Relaxed point defects in CuCSO3F3 (R-3)

Each is one defect in a periodic cell, named by the atoms that it adds and removes. Nearby atoms may have rearranged, and its site needn't be the most stable one. Unless it was free, the lattice is the bulk crystal's, which may come from another functional.

One Cu vacancy (C16Cu15F48O48S16, charge -1), relaxed in r2SCAN+rVV10:
143
Lattice="-9.705 -8.4048 0 9.705 -8.4048 0 2.4263 -7.004 10.661" pbc="T T T"
F 0.536 -15.123 1.223
F 3.593 -13.966 1.246
F -1.3 -13.938 1.225
F -4.17 -12.968 1.236
F 5.537 -12.965 1.249
F 0.646 -12.938 1.234
F 7.855 -10.983 1.22
F -6.684 -10.948 1.237
F -1.847 -10.95 1.248
F 2.99 -10.942 1.234
F -8.515 -9.752 1.226
F -3.68 -9.757 1.247
F 1.157 -9.751 1.24
F 6.02 -9.789 1.23
F -6.565 -8.762 1.218
F 3.104 -8.757 1.233
F 7.968 -8.798 1.22
F 0.594 -6.75 1.249
F 5.423 -6.749 1.229
F -1.245 -5.564 1.248
F 3.589 -5.558 1.232
F 0.698 -4.564 1.243
F -1.733 -8.764 1.251
F -4.273 -6.745 1.258
C -0.04 -14.002 1.683
C 4.853 -14.025 1.704
C 7.284 -9.858 1.68
C -7.255 -9.817 1.682
C -2.421 -9.825 1.7
C 2.419 -9.817 1.688
C 0.017 -5.625 1.699
C 4.85 -5.625 1.685
S -4.851 -14.035 3.529
S -0.044 -14.016 3.525
S 7.302 -9.859 3.521
S -7.257 -9.79 3.524
S -2.425 -9.823 3.546
S 2.426 -9.818 3.533
S 0.012 -5.619 3.544
S 4.847 -14.022 3.55
O 1.776 -16.97 3.882
O -0.764 -15.211 3.893
O 4.14 -15.237 3.927
O -3.445 -14.038 3.902
O 1.37 -14.01 3.885
O 6.258 -14.021 3.921
O -5.563 -12.817 3.896
O -0.724 -12.77 3.885
O 4.146 -12.796 3.914
O 6.555 -11.065 3.889
O -7.961 -11.015 3.894
O -3.132 -11.04 3.923
O 1.721 -11.037 3.908
O 8.697 -9.89 3.887
O -5.838 -9.828 3.885
O -1.013 -9.824 3.916
O 3.837 -9.818 3.898
O -3.125 -8.597 3.91
O 1.723 -8.594 3.9
O 6.595 -8.633 3.875
O 4.147 -6.853 3.897
O -0.693 -6.843 3.912
O 1.422 -5.625 3.919
O -0.689 -4.399 3.911
Cu 4.792 -16.814 5.33
Cu -2.286 -15.483 5.335
Cu 2.258 -15.505 5.329
Cu -2.401 -12.678 5.329
Cu 2.408 -12.668 5.324
Cu 7.32 -12.55 5.33
Cu -7.289 -12.546 5.326
Cu -0.008 -11.259 5.336
Cu -4.89 -11.205 5.322
Cu 4.882 -11.195 5.344
Cu 9.693 -11.051 5.34
Cu 0.001 -8.414 5.328
Cu 4.942 -8.407 5.303
Cu -2.454 -7.014 5.324
Cu 2.452 -6.995 5.344
O -4.137 -15.218 6.737
O 3.443 -14.003 6.749
O 8.287 -14 6.741
O -4.134 -12.777 6.741
O 10.402 -12.783 6.735
O 3.131 -11.017 6.741
O 1.017 -9.792 6.75
O 3.133 -8.573 6.741
O 3.149 -19.454 6.789
O 1.016 -18.265 6.768
O -1.769 -16.953 6.77
O 3.123 -17.02 6.768
O 0.754 -15.195 6.779
O 5.549 -15.238 6.767
O -6.252 -13.993 6.751
O -1.377 -13.987 6.786
O 0.724 -12.754 6.779
O 5.567 -12.796 6.753
O -1.729 -11.019 6.761
O 7.952 -10.998 6.79
O -3.84 -9.79 6.763
O 5.836 -9.791 6.776
O -1.721 -8.576 6.763
O 0.693 -6.822 6.752
S 2.41 -18.239 7.138
S -4.839 -14 7.113
S 0.038 -13.997 7.145
S 4.849 -14.01 7.125
S 9.697 -13.999 7.112
S -2.431 -9.797 7.131
S 2.43 -9.794 7.114
S 7.254 -9.765 7.141
C -2.458 -18.173 8.983
C 2.421 -18.225 8.979
C -4.835 -14.003 8.96
C 0.03 -13.988 8.987
C 4.844 -14.003 8.969
C 9.695 -13.999 8.958
C -2.424 -9.799 8.977
C 2.434 -9.796 8.961
F 1.736 -19.282 9.443
F 3.684 -18.287 9.433
F -1.198 -18.245 9.441
F 1.85 -17.097 9.43
F 6.709 -17.079 9.433
F -3.029 -17.046 9.438
F -5.516 -15.069 9.407
F 4.159 -15.061 9.427
F 9.011 -15.061 9.411
F -0.656 -15.049 9.441
F -3.574 -14.064 9.411
F 1.29 -14.05 9.448
F 6.105 -14.066 9.424
F 10.956 -14.063 9.41
F -5.414 -12.883 9.418
F -0.549 -12.864 9.44
F 4.271 -12.876 9.417
F 9.119 -12.876 9.411
F -3.109 -10.859 9.432
F 1.749 -10.857 9.414
F 6.559 -10.829 9.438
F -1.162 -9.865 9.424
F 3.694 -9.861 9.413
F 1.859 -8.672 9.413
